Relaxed structures from a DFT study of the gas-phase addition WOF4 + BH3 → WH(BH2O)F4

They can include metastable forms and fragments. Learned potentials proposed many of the starting structures.

A free molecule (1 B, 4 F, 3 H, 1 O and 1 W atoms, singlet), relaxed in ωB97X-D3(BJ):
10
pbc="F F F"
W 0.629 0.442 0.706
B -1.116 -1.016 -1.531
H -0.811 -2.056 -2.036
H -2.111 -0.404 -1.785
O -0.265 -0.499 -0.599
F 1.498 1.28 -0.681
F -0.487 -0.333 1.96
F 1.373 1.72 1.816
F 1.93 -0.724 1.398
H -0.64 1.591 0.752

An intermediate (1 B, 4 F, 3 H, 1 O and 1 W atoms, singlet), relaxed in ωB97X-D3(BJ):
10
pbc="F F F"
W 0.548 0.376 0.65
F 0.145 2.088 0.101
F 2.184 0.956 1.253
F -0.699 0.672 1.996
F 0.828 -1.254 1.464
O 0.803 -0.237 -0.984
B -0.666 -0.63 -1.214
H -1.199 0.09 -2.007
H -0.811 -1.818 -1.233
H -1.133 -0.244 -0.028

The reactants' complex (1 B, 4 F, 3 H, 1 O and 1 W atoms, singlet), relaxed in ωB97X-D3(BJ):
10
pbc="F F F"
W -0.134 1.054 0.251
F 1.597 0.775 0.823
F -1.733 0.686 -0.589
F 0.543 -0.415 -1.253
F 0.317 2.423 -0.898
O -0.744 1.742 1.645
B 0.166 -1.476 -0.301
H -0.308 -0.714 0.772
H -0.82 -2.061 -0.635
H 1.116 -2.013 0.186

The reactants' complex (1 B, 4 F, 3 H, 1 O and 1 W atoms, singlet), relaxed in ωB97X-V:
10
pbc="F F F"
W -0.136 1.058 0.256
F 1.593 0.776 0.827
F -1.733 0.688 -0.585
F 0.541 -0.412 -1.248
F 0.32 2.417 -0.902
O -0.745 1.755 1.646
B 0.168 -1.482 -0.306
H -0.309 -0.713 0.773
H -0.819 -2.068 -0.641
H 1.12 -2.019 0.181
